Relaxed structures from a DFT study of these cases:
- the reaction Hf(NMe2)4 → C8H23HfN4* + H* (by C-H scission; Hf(NMe2)4 = tetrakis(dimethylamido)hafnium) on bare C54-TiSi2(001)
- the reaction Hf(NMe2)4 → Hf(NMe2)3* + NMe2* (Hf(NMe2)4 = tetrakis(dimethylamido)hafnium) on bare C54-TiSi2(001)
- tetrakis(dimethylamido)hafnium adsorbed on bare C54-TiSi2(001)

They can include metastable forms and reference structures, such as a clean host or a free molecule. Learned potentials proposed many of the starting structures, and made any amorphous part.

A slab (C8H24HfN4Si64Ti32), relaxed in r2SCAN+rVV10 with the first 48 atoms held:
133
Lattice="12.5473 0 0 -1.763 12.492 0 0 0 27.5" pbc="T T F"
Si 4.962 0.254 6
Ti 2.242 0.781 6
Si 12.07 1.307 6
Si 9.447 1.816 6
Ti 6.727 2.342 6
Si 4.008 2.869 6
Si 1.384 3.377 6
Ti 11.212 3.904 6
Si 8.493 4.43 6
Si 5.869 4.939 6
Ti 3.15 5.465 6
Si 0.43 5.992 6
Si 10.354 6.5 6
Ti 7.634 7.027 6
Si 4.915 7.553 6
Si 2.292 8.062 6
Ti -0.428 8.588 6
Si 9.4 9.115 6
Si 6.776 9.623 6
Ti 4.057 10.15 6
Si 1.338 10.676 6
Si -1.286 11.184 6
Ti 8.542 11.711 6
Si 5.822 12.238 6
Ti 0 0 8.127
Si 9.828 0.527 8.127
Si 7.204 1.035 8.127
Ti 4.485 1.562 8.127
Si 1.765 2.088 8.127
Si 11.689 2.596 8.127
Ti 8.97 3.123 8.127
Si 6.25 3.65 8.127
Si 3.627 4.158 8.127
Ti 0.907 4.684 8.127
Si 10.735 5.211 8.127
Si 8.112 5.719 8.127
Ti 5.392 6.246 8.127
Si 2.673 6.773 8.127
Si 0.049 7.281 8.127
Ti 9.877 7.808 8.127
Si 7.158 8.334 8.127
Si 4.534 8.842 8.127
Ti 1.814 9.369 8.127
Si -0.905 9.896 8.127
Si 9.019 10.404 8.127
Ti 6.299 10.93 8.127
Si 3.58 11.457 8.127
Si 0.956 11.965 8.127
Si 3.562 0.515 10.23
Si 9.882 4.194 10.234
Ti 8.083 9.374 10.244
Si 2.73 10.411 10.241
Ti 4.522 12.483 10.233
Si 0.907 1.085 10.292
Si 8.05 2.067 10.253
Ti 2.702 3.116 10.278
Ti 7.187 4.691 10.341
Si 4.494 5.16 10.265
Si 1.821 5.74 10.293
Ti 11.653 6.243 10.276
Si 8.935 6.829 10.278
Si 6.285 7.313 10.251
Ti 3.617 7.811 10.3
Si 0.899 8.292 10.288
Si 10.83 8.805 10.269
Si 5.361 9.932 10.269
Ti 0.026 10.933 10.315
Si 9.879 11.427 10.257
Si 7.25 11.921 10.278
Ti 10.75 1.565 10.355
Si 5.409 2.56 10.369
Si -0.026 3.701 10.364
Si 10.161 3.087 12.329
Si 2.176 4.459 12.308
Si 4.152 6.351 12.308
Si 3.102 9.29 12.341
Si 11.25 0.018 12.381
Ti 8.572 0.741 12.366
Si 3.233 1.742 12.359
Si 7.587 3.14 12.376
Ti 9.29 5.484 12.364
Si 6.697 6.248 12.382
Si 11.082 7.517 12.38
Ti 5.787 8.642 12.378
Si 0.554 9.499 12.368
Ti 10.396 10.106 12.393
Si 7.65 10.589 12.442
Si 4.965 11.233 12.405
Ti 2.233 11.722 12.352
Si -0.497 12.382 12.385
Si 5.837 1.084 12.488
Si 8.507 8.182 12.461
Ti 0.424 2.396 12.591
Ti 4.856 3.883 12.637
Si -0.542 5.071 12.576
Ti 1.397 6.995 12.591
H 3.685 2.658 13.547
N 0.424 2.489 14.709
N 1.53 6.965 14.689
C 4.482 4.28 14.766
H 10.891 2.911 14.884
Hf 1.222 4.662 14.941
H 3.647 6.844 14.889
H -0.514 7.447 15.019
H 11.326 1.216 15.148
H 2.365 1.69 15.077
H 5.082 3.422 15.143
H 5.035 5.174 15.104
H 0.603 8.809 15.192
H 1.031 0.536 15.283
C 11.648 2.254 15.311
C 2.795 7.35 15.34
H 2.95 8.437 15.257
C 1.341 1.58 15.427
N 3.16 4.24 15.384
H 10.868 5.041 15.441
C 0.476 7.733 15.374
H 11.687 2.436 16.393
H 2.774 7.097 16.41
H 1.315 1.784 16.506
C 11.184 5.202 16.476
H 0.519 7.56 16.455
N 0.071 5.02 16.627
C 3.259 3.838 16.785
H 10.883 6.224 16.752
H 3.764 2.866 16.874
H 10.614 4.51 17.115
H 2.272 3.716 17.246
H 3.825 4.568 17.382
C 0.439 5.317 17.997
H 1.52 5.375 18.126
H 0.022 6.285 18.313
H 0.052 4.562 18.699
